Relaxed structures from a DFT study of these cases:
- tricarbonyl(trimethylenemethane)ruthenium adsorbed on a full inhibitor layer of aniline (bound by aniline → aniline*; 1.8 per nm²) on bare Pt(111)
- the reaction [C6H7N]* + Ru(tmm)(CO)3 → [C6H7N]Ru(tmm)(CO)2* + CO (Ru(tmm)(CO)3 = tricarbonyl(trimethylenemethane)ruthenium) at a full inhibitor layer of aniline (bound by aniline → aniline*; 1.8 per nm²) on bare Pt(111)
- the reaction Ru(tmm)(CO)3 → Ru(tmm)(CO)2* + CO* (Ru(tmm)(CO)3 = tricarbonyl(trimethylenemethane)ruthenium) at a full inhibitor layer of aniline (bound by aniline → aniline*; 1.8 per nm²) on bare Pt(111)
- the reaction Ru(tmm)(CO)3 → C7H5O3Ru* + H* (by C-H scission; Ru(tmm)(CO)3 = tricarbonyl(trimethylenemethane)ruthenium) at a full inhibitor layer of aniline (bound by aniline → aniline*; 1.8 per nm²) on bare Pt(111)
- tricarbonyl(trimethylenemethane)ruthenium adsorbed on a full inhibitor layer of aniline (bound by aniline → aniline*; 1.8 per nm²), less one molecule per cell, on bare Pt(111)
- the reaction Ru(tmm)(CO)3 → Ru(tmm)(CO)2* + CO* (Ru(tmm)(CO)3 = tricarbonyl(trimethylenemethane)ruthenium) at a full inhibitor layer of aniline (bound by aniline → aniline*; 1.8 per nm²), less one molecule per cell, on bare Pt(111)

They can include metastable forms and reference structures, such as a clean host or a free molecule. Learned potentials proposed many of the starting structures, and made any amorphous part.

A slab (C25H27N3O3Pt100Ru), relaxed in r2SCAN+rVV10 with the first 50 atoms held:
159
Lattice="13.878 0 0 -6.939 12.0187 0 0 0 27.5" pbc="T T F"
Pt 0 1.602 6
Pt 2.776 1.602 6
Pt 5.551 1.602 6
Pt 8.327 1.602 6
Pt 11.102 1.602 6
Pt -1.388 4.006 6
Pt 1.388 4.006 6
Pt 4.163 4.006 6
Pt 6.939 4.006 6
Pt 9.715 4.006 6
Pt -2.776 6.41 6
Pt 0 6.41 6
Pt 2.776 6.41 6
Pt 5.551 6.41 6
Pt 8.327 6.41 6
Pt -4.163 8.814 6
Pt -1.388 8.814 6
Pt 1.388 8.814 6
Pt 4.163 8.814 6
Pt 6.939 8.814 6
Pt -5.551 11.217 6
Pt -2.776 11.217 6
Pt 0 11.217 6
Pt 2.776 11.217 6
Pt 5.551 11.217 6
Pt 1.388 0.801 8.266
Pt 4.163 0.801 8.266
Pt 6.939 0.801 8.266
Pt 9.715 0.801 8.266
Pt 12.49 0.801 8.266
Pt 0 3.205 8.266
Pt 2.776 3.205 8.266
Pt 5.551 3.205 8.266
Pt 8.327 3.205 8.266
Pt 11.102 3.205 8.266
Pt -1.388 5.609 8.266
Pt 1.388 5.609 8.266
Pt 4.163 5.609 8.266
Pt 6.939 5.609 8.266
Pt 9.715 5.609 8.266
Pt -2.776 8.012 8.266
Pt 0 8.012 8.266
Pt 2.776 8.012 8.266
Pt 5.551 8.012 8.266
Pt 8.327 8.012 8.266
Pt -4.163 10.416 8.266
Pt -1.388 10.416 8.266
Pt 1.388 10.416 8.266
Pt 4.163 10.416 8.266
Pt 6.939 10.416 8.266
Pt 11.076 0.014 10.537
Pt -1.373 2.397 10.474
Pt 1.431 2.355 10.532
Pt 6.947 2.375 10.505
Pt 9.74 2.484 10.532
Pt 0.028 4.779 10.466
Pt 2.804 4.754 10.504
Pt 5.521 4.787 10.518
Pt 8.345 4.838 10.539
Pt -1.407 7.206 10.516
Pt 1.389 7.215 10.489
Pt 4.158 7.24 10.519
Pt 6.954 7.186 10.53
Pt -5.527 9.598 10.524
Pt 0.007 9.613 10.504
Pt 5.531 9.605 10.51
Pt -6.931 12.003 10.475
Pt 2.825 0.008 10.57
Pt 4.207 2.351 10.559
Pt -2.768 4.848 10.563
Pt -4.16 7.228 10.554
Pt 2.766 9.631 10.559
Pt -2.796 9.668 10.583
Pt -1.318 11.997 10.619
Pt 1.421 12.015 10.571
Pt 6.934 3.996 12.704
Pt 2.769 6.304 12.721
Pt -1.384 8.811 12.729
Pt -0.031 1.592 12.81
Pt 8.432 1.693 12.762
Pt 11.163 1.687 12.811
Pt -1.328 3.97 12.759
Pt 1.36 3.977 12.789
Pt 0.032 6.312 12.77
Pt 5.463 6.391 12.78
Pt 1.352 8.663 12.816
Pt 6.874 8.847 12.754
Pt -5.582 11.175 12.756
Pt 5.612 11.253 12.76
Pt 5.72 1.524 12.913
Pt 2.685 1.565 12.9
Pt 4.141 3.924 12.915
Pt -2.683 6.426 12.892
Pt 8.183 6.421 12.9
Pt -4.167 8.796 12.939
Pt 4.131 8.82 12.902
Pt 2.882 11.342 12.922
Pt 9.751 4.071 12.976
Pt 0.134 11.075 12.958
Pt -2.74 11.222 13.007
C 2.924 2.202 14.939
C 5.386 2.382 14.932
C 4.107 3.09 14.873
C 9.673 4.908 14.937
C 8.449 5.73 14.94
C -2.942 7.11 14.927
C 8.463 7.155 14.932
C -4.168 7.933 14.884
C 1.092 9.04 14.908
C 3.602 9.252 14.925
C 0.877 10.507 14.891
C 3.399 10.71 14.937
C 4.304 0.07 14.96
C 5.481 0.963 14.96
C 2.106 11.304 14.961
C 3.034 0.786 15.132
C -2.968 5.69 15.092
C 2.388 8.475 15.135
H 6.258 2.953 15.231
H 7.568 7.68 15.25
H 8.955 0.313 15.298
H 6.411 0.553 15.328
H 2.006 2.662 15.292
H 7.535 5.236 15.253
H -2.047 7.613 15.281
H 0.257 8.451 15.277
H 4.241 11.308 15.26
H -1.823 4.074 15.401
H 3.384 6.758 15.419
H -4.982 11.132 15.404
H 4.045 3.974 15.509
H -1.003 5.512 15.452
H 1.716 6.607 15.466
H 4.456 8.909 15.507
H 1.096 0.527 15.612
H 11.218 1.442 15.573
H 9.632 4.033 15.588
N 2.506 7.219 15.637
H -4.149 8.795 15.554
H 0.08 10.821 15.565
H -2.54 11.228 15.626
N 2.004 0.087 15.692
H -0.34 2.074 15.715
N -1.888 5.057 15.651
O 6.584 10.146 16.264
C 11.116 1.622 16.644
C -0.448 2.249 16.786
C 6.207 11.059 16.846
H 10.107 1.62 17.041
C 12.103 2.428 17.291
H 0.373 2.753 17.284
Ru 12.594 0.511 17.939
C 11.988 2.531 18.708
C 4.348 11.525 18.907
C 0.175 0.297 19.155
H 11.001 2.551 19.152
H -1.108 3.037 19.261
O 3.526 10.95 19.458
O 1.054 0.215 19.882

A slab (C25H27N3O3Pt100Ru), relaxed in r2SCAN+rVV10 with the first 50 atoms held:
159
Lattice="13.878 0 0 -6.939 12.0187 0 0 0 27.5" pbc="T T F"
Pt 0 1.602 6
Pt 2.776 1.602 6
Pt 5.551 1.602 6
Pt 8.327 1.602 6
Pt 11.102 1.602 6
Pt -1.388 4.006 6
Pt 1.388 4.006 6
Pt 4.163 4.006 6
Pt 6.939 4.006 6
Pt 9.715 4.006 6
Pt -2.776 6.41 6
Pt 0 6.41 6
Pt 2.776 6.41 6
Pt 5.551 6.41 6
Pt 8.327 6.41 6
Pt -4.163 8.814 6
Pt -1.388 8.814 6
Pt 1.388 8.814 6
Pt 4.163 8.814 6
Pt 6.939 8.814 6
Pt -5.551 11.217 6
Pt -2.776 11.217 6
Pt 0 11.217 6
Pt 2.776 11.217 6
Pt 5.551 11.217 6
Pt 1.388 0.801 8.266
Pt 4.163 0.801 8.266
Pt 6.939 0.801 8.266
Pt 9.715 0.801 8.266
Pt 12.49 0.801 8.266
Pt 0 3.205 8.266
Pt 2.776 3.205 8.266
Pt 5.551 3.205 8.266
Pt 8.327 3.205 8.266
Pt 11.102 3.205 8.266
Pt -1.388 5.609 8.266
Pt 1.388 5.609 8.266
Pt 4.163 5.609 8.266
Pt 6.939 5.609 8.266
Pt 9.715 5.609 8.266
Pt -2.776 8.012 8.266
Pt 0 8.012 8.266
Pt 2.776 8.012 8.266
Pt 5.551 8.012 8.266
Pt 8.327 8.012 8.266
Pt -4.163 10.416 8.266
Pt -1.388 10.416 8.266
Pt 1.388 10.416 8.266
Pt 4.163 10.416 8.266
Pt 6.939 10.416 8.266
Pt 11.079 0.012 10.53
Pt -1.375 2.401 10.468
Pt 1.431 2.359 10.526
Pt 6.941 2.372 10.509
Pt 9.732 2.482 10.529
Pt 0.027 4.785 10.465
Pt 2.803 4.758 10.502
Pt 5.52 4.786 10.518
Pt 8.341 4.836 10.54
Pt -1.407 7.207 10.517
Pt 1.387 7.219 10.492
Pt 4.159 7.24 10.52
Pt 6.955 7.184 10.533
Pt -5.524 9.59 10.524
Pt 0.007 9.615 10.508
Pt 5.535 9.601 10.509
Pt -6.93 12.003 10.473
Pt 2.825 0.006 10.565
Pt 4.206 2.35 10.558
Pt -2.772 4.846 10.561
Pt -4.158 7.224 10.556
Pt 2.767 9.631 10.558
Pt -2.794 9.665 10.587
Pt -1.32 11.995 10.627
Pt 1.42 12.014 10.569
Pt 6.927 3.993 12.707
Pt 2.769 6.311 12.723
Pt -1.379 8.809 12.737
Pt -5.579 11.161 12.744
Pt -0.035 1.594 12.797
Pt 8.422 1.693 12.762
Pt 11.159 1.691 12.791
Pt -1.328 3.974 12.756
Pt 1.359 3.983 12.78
Pt 0.036 6.319 12.776
Pt 5.463 6.39 12.782
Pt 1.357 8.672 12.823
Pt 6.876 8.84 12.76
Pt 5.616 11.25 12.755
Pt 5.706 1.519 12.927
Pt 2.68 1.563 12.888
Pt 4.139 3.927 12.91
Pt -2.676 6.418 12.89
Pt 8.184 6.417 12.905
Pt -4.156 8.778 12.949
Pt 4.137 8.822 12.9
Pt 2.882 11.347 12.909
Pt 9.745 4.069 12.973
Pt 0.132 11.082 12.969
Pt -2.75 11.212 13.013
C 2.886 2.229 14.924
C 5.35 2.375 14.941
C 4.081 3.1 14.87
C 9.653 4.878 14.944
C 8.441 5.719 14.943
C -2.925 7.055 14.934
C 8.479 7.143 14.941
C -4.14 7.9 14.892
C 1.122 9.064 14.915
C 3.632 9.279 14.924
C 0.905 10.531 14.896
C 3.43 10.738 14.918
C 2.135 11.33 14.949
C 4.237 0.078 14.964
C 5.426 0.956 14.975
C 2.968 0.809 15.092
C -2.978 5.636 15.12
C 2.42 8.502 15.145
H 6.226 2.936 15.25
H 4.275 11.338 15.232
H 8.983 0.339 15.288
H 1.966 2.7 15.263
H 7.519 5.238 15.254
H -2.024 7.545 15.293
H 7.593 7.682 15.26
H 0.289 8.476 15.294
H 1 0.525 15.374
H 6.345 0.531 15.352
H 3.417 6.786 15.432
H -5.045 11.156 15.389
H -1.877 3.99 15.469
H 4.024 3.986 15.504
H -1.016 5.416 15.491
H 1.747 6.64 15.494
H 4.491 8.943 15.504
N 1.9 0.126 15.627
H 12.615 1.406 15.584
H 9.588 4 15.589
H -4.106 8.763 15.561
H 0.119 10.846 15.582
H -2.631 11.24 15.639
N -1.914 4.984 15.68
N 2.541 7.25 15.652
H 10.879 1.695 16.076
C 11.91 1.574 16.396
O 6.793 10.033 16.745
H 0.56 1.708 17.29
C 6.22 10.861 17.293
C 12.343 2.217 17.599
C -0.212 1.888 18.027
O 2.501 10.857 18.113
C 3.533 11.355 18.121
Ru 12.167 0.223 18.173
H 10.325 2.398 18.372
C 11.366 2.266 18.641
H 0.126 2.249 18.991
H 11.657 2.641 19.614
C 5.668 11.729 19.962
O 5.942 11.462 21.04

A slab (C25H27N3O3Pt100Ru), relaxed in r2SCAN+rVV10 with the first 50 atoms held:
159
Lattice="13.878 0 0 -6.939 12.0187 0 0 0 27.5" pbc="T T F"
Pt 0 1.602 6
Pt 2.776 1.602 6
Pt 5.551 1.602 6
Pt 8.327 1.602 6
Pt 11.102 1.602 6
Pt -1.388 4.006 6
Pt 1.388 4.006 6
Pt 4.163 4.006 6
Pt 6.939 4.006 6
Pt 9.715 4.006 6
Pt -2.776 6.41 6
Pt 0 6.41 6
Pt 2.776 6.41 6
Pt 5.551 6.41 6
Pt 8.327 6.41 6
Pt -4.163 8.814 6
Pt -1.388 8.814 6
Pt 1.388 8.814 6
Pt 4.163 8.814 6
Pt 6.939 8.814 6
Pt -5.551 11.217 6
Pt -2.776 11.217 6
Pt 0 11.217 6
Pt 2.776 11.217 6
Pt 5.551 11.217 6
Pt 1.388 0.801 8.266
Pt 4.163 0.801 8.266
Pt 6.939 0.801 8.266
Pt 9.715 0.801 8.266
Pt 12.49 0.801 8.266
Pt 0 3.205 8.266
Pt 2.776 3.205 8.266
Pt 5.551 3.205 8.266
Pt 8.327 3.205 8.266
Pt 11.102 3.205 8.266
Pt -1.388 5.609 8.266
Pt 1.388 5.609 8.266
Pt 4.163 5.609 8.266
Pt 6.939 5.609 8.266
Pt 9.715 5.609 8.266
Pt -2.776 8.012 8.266
Pt 0 8.012 8.266
Pt 2.776 8.012 8.266
Pt 5.551 8.012 8.266
Pt 8.327 8.012 8.266
Pt -4.163 10.416 8.266
Pt -1.388 10.416 8.266
Pt 1.388 10.416 8.266
Pt 4.163 10.416 8.266
Pt 6.939 10.416 8.266
Pt 2.782 0.001 10.547
Pt 8.372 0.034 10.529
Pt -1.381 2.395 10.529
Pt 5.533 4.735 10.528
Pt -2.786 4.831 10.537
Pt 0.021 4.789 10.471
Pt 8.333 4.806 10.538
Pt -1.398 7.203 10.509
Pt 1.426 7.179 10.507
Pt 4.169 7.176 10.48
Pt 6.944 7.166 10.491
Pt 9.712 7.209 10.539
Pt -5.523 9.597 10.506
Pt 0.01 9.607 10.462
Pt 2.784 9.628 10.48
Pt 5.559 9.655 10.495
Pt -1.375 12.012 10.542
Pt 11.125 0.033 10.562
Pt 13.856 0.012 10.573
Pt 1.376 2.348 10.555
Pt 6.966 2.347 10.559
Pt 4.174 2.356 10.552
Pt 9.721 2.452 10.586
Pt 2.812 4.762 10.572
Pt -2.783 9.64 10.577
Pt -1.366 4.028 12.725
Pt 6.943 3.952 12.736
Pt 4.145 8.715 12.712
Pt 6.901 8.75 12.691
Pt -5.589 11.143 12.734
Pt 0.109 11.132 12.749
Pt 1.354 4.004 12.769
Pt 5.493 6.329 12.76
Pt 0.055 6.403 12.766
Pt -1.293 8.836 12.765
Pt 1.419 8.783 12.761
Pt 2.816 11.158 12.774
Pt 5.727 1.502 12.896
Pt 2.651 1.56 12.878
Pt 11.079 1.65 12.867
Pt 2.777 6.34 12.866
Pt 8.216 6.38 12.865
Pt -2.659 6.471 12.869
Pt -4.145 8.782 12.903
Pt -2.769 11.189 12.909
Pt 8.473 1.555 13.048
Pt 4.167 3.843 12.974
Pt 9.738 4.073 12.961
Pt 5.555 11.1 12.968
Pt -0.075 1.628 13.064
C 5.442 0.71 14.909
C 2.952 2.062 14.943
C 5.427 2.134 14.934
C 4.174 2.9 14.897
C 9.669 4.956 14.911
C 8.448 5.778 14.921
C -2.921 7.139 14.909
C 8.476 7.2 14.904
C -4.148 7.962 14.859
C 5.446 10.642 14.865
C -2.706 11.901 14.905
C -0.483 2.024 14.963
N 3.001 6.405 15.05
C 8.665 1.603 15.114
C -2.967 5.721 15.09
H 3.888 6.904 15.107
H 6.341 0.18 15.198
C 3.01 0.644 15.153
H 7.535 5.289 15.245
H 7.579 7.736 15.2
Ru 11.932 0.607 15.255
H 2.068 2.555 15.33
H 6.309 2.658 15.282
H 3.154 5.427 15.27
H -2.022 7.637 15.265
H 2.583 8.975 15.34
H 2.427 11.025 15.309
H 8.55 2.652 15.377
H 7.782 1.068 15.455
H -1.842 4.083 15.463
H -4.125 8.83 15.521
O 5.588 9.672 15.523
H -5.036 11.023 15.529
H -2.623 11.001 15.515
H 4.167 3.732 15.609
H 9.616 4.105 15.585
H -1.019 5.537 15.59
O 0.01 2.837 15.688
N -1.917 5.073 15.654
N -4.955 12.01 15.74
H 1.09 0.461 15.759
C 9.784 1.01 15.9
C 1.992 6.991 15.868
C 1.883 8.377 15.914
C 3.024 11.638 15.979
H 10.67 2.89 16.519
H 1.211 5.103 16.546
C 10.706 1.816 16.64
C 1.125 6.185 16.597
C 0.89 8.959 16.688
H 0.803 10.039 16.715
C 12.773 0.21 16.86
H 3.382 11.16 16.883
C 0.148 6.781 17.39
C 0.021 8.165 17.429
H 10.95 1.518 17.654
O 13.301 0.014 17.863
H -0.52 6.155 17.968
H -0.747 8.622 18.041

A slab (C18H21N3Pt100), relaxed in r2SCAN+rVV10 with the first 50 atoms held:
142
Lattice="13.878 0 0 -6.939 12.0187 0 0 0 22.5" pbc="T T F"
Pt 0 1.602 6
Pt 2.776 1.602 6
Pt 5.551 1.602 6
Pt 8.327 1.602 6
Pt 11.102 1.602 6
Pt -1.388 4.006 6
Pt 1.388 4.006 6
Pt 4.163 4.006 6
Pt 6.939 4.006 6
Pt 9.715 4.006 6
Pt -2.776 6.41 6
Pt 0 6.41 6
Pt 2.776 6.41 6
Pt 5.551 6.41 6
Pt 8.327 6.41 6
Pt -4.163 8.814 6
Pt -1.388 8.814 6
Pt 1.388 8.814 6
Pt 4.163 8.814 6
Pt 6.939 8.814 6
Pt -5.551 11.217 6
Pt -2.776 11.217 6
Pt 0 11.217 6
Pt 2.776 11.217 6
Pt 5.551 11.217 6
Pt 1.388 0.801 8.266
Pt 4.163 0.801 8.266
Pt 6.939 0.801 8.266
Pt 9.715 0.801 8.266
Pt 12.49 0.801 8.266
Pt 0 3.205 8.266
Pt 2.776 3.205 8.266
Pt 5.551 3.205 8.266
Pt 8.327 3.205 8.266
Pt 11.102 3.205 8.266
Pt -1.388 5.609 8.266
Pt 1.388 5.609 8.266
Pt 4.163 5.609 8.266
Pt 6.939 5.609 8.266
Pt 9.715 5.609 8.266
Pt -2.776 8.012 8.266
Pt 0 8.012 8.266
Pt 2.776 8.012 8.266
Pt 5.551 8.012 8.266
Pt 8.327 8.012 8.266
Pt -4.163 10.416 8.266
Pt -1.388 10.416 8.266
Pt 1.388 10.416 8.266
Pt 4.163 10.416 8.266
Pt 6.939 10.416 8.266
Pt 8.35 0.005 10.493
Pt 11.107 0.018 10.498
Pt -1.387 2.401 10.48
Pt 1.413 2.378 10.529
Pt 6.936 2.367 10.516
Pt 9.727 2.473 10.547
Pt 0.018 4.792 10.483
Pt 5.524 4.775 10.533
Pt 8.337 4.828 10.537
Pt -1.405 7.209 10.52
Pt 1.408 7.192 10.512
Pt 4.158 7.205 10.507
Pt 6.957 7.182 10.524
Pt -5.518 9.584 10.538
Pt -0.004 9.601 10.472
Pt 2.782 9.624 10.498
Pt 5.565 9.605 10.477
Pt 6.944 12 10.493
Pt 2.787 0.006 10.565
Pt 4.174 2.377 10.557
Pt -2.777 4.841 10.552
Pt 2.803 4.795 10.587
Pt -4.159 7.22 10.557
Pt -2.795 9.646 10.601
Pt -1.389 12.012 10.554
Pt -1.354 3.954 12.749
Pt 6.94 3.966 12.71
Pt -0.066 1.566 12.794
Pt 8.425 1.572 12.788
Pt 11.118 1.583 12.809
Pt 1.333 4 12.794
Pt 0.044 6.399 12.775
Pt 5.489 6.391 12.77
Pt -1.313 8.837 12.781
Pt 1.419 8.813 12.771
Pt 4.165 8.826 12.774
Pt 6.869 8.826 12.769
Pt -5.615 11.151 12.757
Pt 0.103 11.152 12.76
Pt 2.818 11.21 12.805
Pt 5.532 11.2 12.796
Pt 5.687 1.523 12.891
Pt 2.652 1.575 12.887
Pt 9.734 4.003 12.95
Pt -2.666 6.415 12.871
Pt 2.773 6.382 12.87
Pt 8.202 6.398 12.891
Pt 4.148 3.901 12.962
Pt -4.145 8.761 12.969
Pt -2.777 11.192 12.955
C 5.446 0.806 14.93
C 2.931 2.145 14.94
C 5.409 2.23 14.93
C 4.15 2.99 14.892
C 9.638 4.825 14.92
C 8.437 5.679 14.923
C -2.911 6.989 14.924
C 8.492 7.102 14.935
C -4.12 7.846 14.896
C -2.705 11.988 14.929
C 2.987 0.725 15.113
C -2.987 5.567 15.1
N 2.954 6.572 15.057
H 3.877 7.002 15.096
H 6.368 0.319 15.232
H 6.299 2.761 15.249
H 7.509 5.205 15.228
H 2.804 9.222 15.233
H 2.03 2.631 15.308
H -2.002 7.464 15.281
H 7.607 7.646 15.251
H -1.9 3.903 15.388
H 3.014 5.607 15.364
H -5.078 11.103 15.385
H 1.026 0.519 15.531
H -1.03 5.331 15.475
H 4.139 3.832 15.59
H 9.563 3.941 15.554
N -1.929 4.889 15.633
H -4.073 8.701 15.574
H -2.635 11.104 15.566
N 1.923 0.062 15.656
C 1.992 8.704 15.735
C 1.964 7.311 15.763
H 1.005 10.502 16.327
C 0.947 6.64 16.434
C 0.982 9.419 16.369
H 0.951 5.553 16.46
C -0.043 8.756 17.032
C -0.049 7.365 17.077
H -0.827 9.317 17.526
H -0.834 6.837 17.607

A slab (C25H27N3O3Pt100Ru), relaxed in r2SCAN+rVV10 with the first 50 atoms held:
159
Lattice="13.878 0 0 -6.939 12.0187 0 0 0 27.5" pbc="T T F"
Pt 0 1.602 6
Pt 2.776 1.602 6
Pt 5.551 1.602 6
Pt 8.327 1.602 6
Pt 11.102 1.602 6
Pt -1.388 4.006 6
Pt 1.388 4.006 6
Pt 4.163 4.006 6
Pt 6.939 4.006 6
Pt 9.715 4.006 6
Pt -2.776 6.41 6
Pt 0 6.41 6
Pt 2.776 6.41 6
Pt 5.551 6.41 6
Pt 8.327 6.41 6
Pt -4.163 8.814 6
Pt -1.388 8.814 6
Pt 1.388 8.814 6
Pt 4.163 8.814 6
Pt 6.939 8.814 6
Pt -5.551 11.217 6
Pt -2.776 11.217 6
Pt 0 11.217 6
Pt 2.776 11.217 6
Pt 5.551 11.217 6
Pt 1.388 0.801 8.266
Pt 4.163 0.801 8.266
Pt 6.939 0.801 8.266
Pt 9.715 0.801 8.266
Pt 12.49 0.801 8.266
Pt 0 3.205 8.266
Pt 2.776 3.205 8.266
Pt 5.551 3.205 8.266
Pt 8.327 3.205 8.266
Pt 11.102 3.205 8.266
Pt -1.388 5.609 8.266
Pt 1.388 5.609 8.266
Pt 4.163 5.609 8.266
Pt 6.939 5.609 8.266
Pt 9.715 5.609 8.266
Pt -2.776 8.012 8.266
Pt 0 8.012 8.266
Pt 2.776 8.012 8.266
Pt 5.551 8.012 8.266
Pt 8.327 8.012 8.266
Pt -4.163 10.416 8.266
Pt -1.388 10.416 8.266
Pt 1.388 10.416 8.266
Pt 4.163 10.416 8.266
Pt 6.939 10.416 8.266
Pt -0.005 9.598 10.435
Pt 2.787 0.008 10.545
Pt 5.565 0.001 10.515
Pt 4.179 2.381 10.538
Pt 6.99 2.356 10.503
Pt -2.78 4.831 10.541
Pt 0.012 4.767 10.459
Pt 2.822 4.778 10.549
Pt 5.531 4.774 10.511
Pt 8.351 4.816 10.528
Pt -1.412 7.198 10.5
Pt 1.424 7.167 10.463
Pt 4.178 7.248 10.515
Pt 6.946 7.186 10.501
Pt 9.707 7.219 10.543
Pt -5.537 9.603 10.506
Pt 2.805 9.65 10.502
Pt 1.472 12.015 10.53
Pt 13.838 -0.001 10.583
Pt 1.359 2.335 10.561
Pt 9.787 2.443 10.561
Pt 12.481 2.353 10.603
Pt -2.801 9.649 10.574
Pt 5.534 9.671 10.564
Pt 11.122 0.019 10.705
Pt 1.392 4.021 12.74
Pt 6.932 4 12.693
Pt -1.363 4.051 12.728
Pt 0.049 6.393 12.731
Pt 1.373 8.746 12.658
Pt -1.318 8.828 12.749
Pt 6.892 8.794 12.708
Pt 0.087 11.126 12.702
Pt -5.544 11.179 12.719
Pt 5.715 1.526 12.836
Pt 8.392 1.62 12.8
Pt 2.792 6.311 12.816
Pt 5.495 6.362 12.769
Pt 2.726 1.576 12.864
Pt 8.202 6.419 12.876
Pt -2.667 6.484 12.875
Pt -4.142 8.796 12.917
Pt 4.114 8.751 12.891
Pt -2.721 11.194 12.918
Pt 4.183 3.874 12.979
Pt 9.739 4.147 12.956
Pt 2.801 11.089 12.993
Pt -0.024 1.688 13.07
Pt 5.614 11.167 13.135
Pt 11.071 1.656 13.182
C 9.487 1.651 14.407
C 5.668 0.79 14.875
C 3.102 1.98 14.935
C 5.559 2.209 14.897
C 4.267 2.898 14.89
C 9.643 4.953 14.944
C 8.43 5.783 14.939
C -2.935 7.128 14.917
C 8.465 7.205 14.917
C -4.156 7.963 14.87
C 3.452 8.947 14.945
C -2.43 11.904 14.913
C -0.112 2.352 14.956
N 2.895 6.564 14.988
C 2.906 10.319 15.041
C 6.163 10.93 15.022
H 6.628 0.36 15.132
C -2.991 5.714 15.118
H 3.886 6.378 15.135
C 3.254 0.569 15.177
H 6.441 2.774 15.182
H 7.509 5.3 15.249
H 7.576 7.752 15.214
H -2.034 7.625 15.271
C 2.509 7.892 15.286
H 3.643 11.067 15.308
Ru 12.56 0.844 15.399
H 2.22 2.42 15.372
H 2.311 5.852 15.415
H 4.459 8.809 15.357
O 0.408 3.273 15.51
H -1.92 4.063 15.501
H -1.023 5.471 15.484
H -4.13 8.819 15.547
H -2.277 11.002 15.505
O 9.248 1.697 15.57
H 4.2 3.741 15.584
H 9.581 4.069 15.578
O 6.597 10.014 15.64
H -4.686 10.885 15.556
H 1.322 0.268 15.72
N -1.932 5.064 15.665
C 1.62 10.521 15.652
N -4.684 11.883 15.726
C 1.263 8.143 15.798
H 1.326 11.541 15.86
H 0.608 7.309 16.028
C 0.831 9.471 16.031
H -0.13 9.642 16.501
H 10.884 2.49 17.003
H 10.348 0.158 17.112
C 11.937 2.247 17.053
C 4.464 11.939 17.134
H -1.245 3.059 17.214
C -0.182 0.636 17.306
H 4.739 10.906 17.31
C 12.316 0.946 17.474
H 0.546 1.423 17.467
H 7.088 11.642 17.504
